Relaxed structures: WTeS on Mo0.75W0.25S2

In the stack, the two sheets are strained by up to about 3% to share a cell.

The stack (Mo12S45Te13W17), relaxed in r2SCAN+rVV10:
87
Lattice="12.3927 0 0 -6.1963 10.7324 0 0 0 23.8542" pbc="T T F"
S 0.001 1.789 6.972
S 3.099 1.788 6.975
S 6.196 1.789 6.976
S 9.294 1.79 6.973
S -1.549 4.473 6.974
S 1.55 4.472 6.975
S 4.647 4.472 6.975
S 7.745 4.472 6.976
S -3.097 7.155 6.976
S 0 7.155 6.976
S 3.098 7.155 6.975
S 6.196 7.155 6.975
S -4.647 9.837 6.973
S -1.549 9.837 6.976
S 1.548 9.838 6.974
S 4.647 9.837 6.973
Mo 9.289 0 8.555
Mo -1.548 2.688 8.554
W 1.551 2.682 8.556
Mo 4.647 2.687 8.56
W 7.745 2.685 8.559
Mo -3.093 5.364 8.559
Mo -0.002 5.364 8.558
Mo 3.102 5.364 8.56
Mo 6.192 5.364 8.56
W -1.549 8.048 8.561
W 4.645 8.049 8.558
Mo -4.648 8.052 8.558
Mo 1.549 8.055 8.559
Mo -6.193 10.729 8.553
Mo -3.102 10.728 8.558
Mo 0.003 10.731 8.559
S 0.001 1.786 10.132
S 3.097 1.784 10.142
S 6.198 1.79 10.145
S 9.298 1.793 10.136
S -1.544 4.471 10.141
S 1.551 4.469 10.142
S 4.647 4.471 10.147
S 7.748 4.473 10.145
S -3.098 7.154 10.145
S 0.001 7.155 10.146
S 3.096 7.157 10.144
S 6.193 7.156 10.143
S -4.651 9.835 10.139
S -1.55 9.837 10.146
S 1.548 9.842 10.143
S 4.644 9.841 10.134
S 5.553 0.445 13.512
S 8.886 1.268 13.518
S -0.168 2.099 13.522
S 3.17 2.926 13.513
S 6.505 3.747 13.51
S -2.556 4.573 13.514
S 0.783 5.401 13.513
S 4.125 6.223 13.512
S 7.463 7.05 13.513
S -1.597 7.875 13.51
S 1.741 8.696 13.512
S 5.081 9.524 13.519
S -3.975 10.356 13.515
W 0.312 0.17 14.961
W 3.647 0.997 14.961
W 6.981 1.821 14.961
W 10.318 2.647 14.962
W 1.263 3.474 14.961
W 4.6 4.298 14.961
W 7.935 5.123 14.961
W -1.121 5.949 14.96
W 2.217 6.774 14.96
W 5.554 7.599 14.961
W -3.503 8.426 14.96
W -0.167 9.251 14.959
W 3.17 10.076 14.961
Te 5.553 0.445 16.821
Te 8.89 1.271 16.822
Te -0.167 2.096 16.822
Te 3.17 2.922 16.821
Te 6.506 3.747 16.821
Te -2.55 4.573 16.821
Te 0.787 5.399 16.821
Te 4.123 6.224 16.821
Te 7.46 7.05 16.821
Te -1.597 7.875 16.82
Te 1.74 8.701 16.821
Te 5.076 9.527 16.822
Te -3.98 10.352 16.822
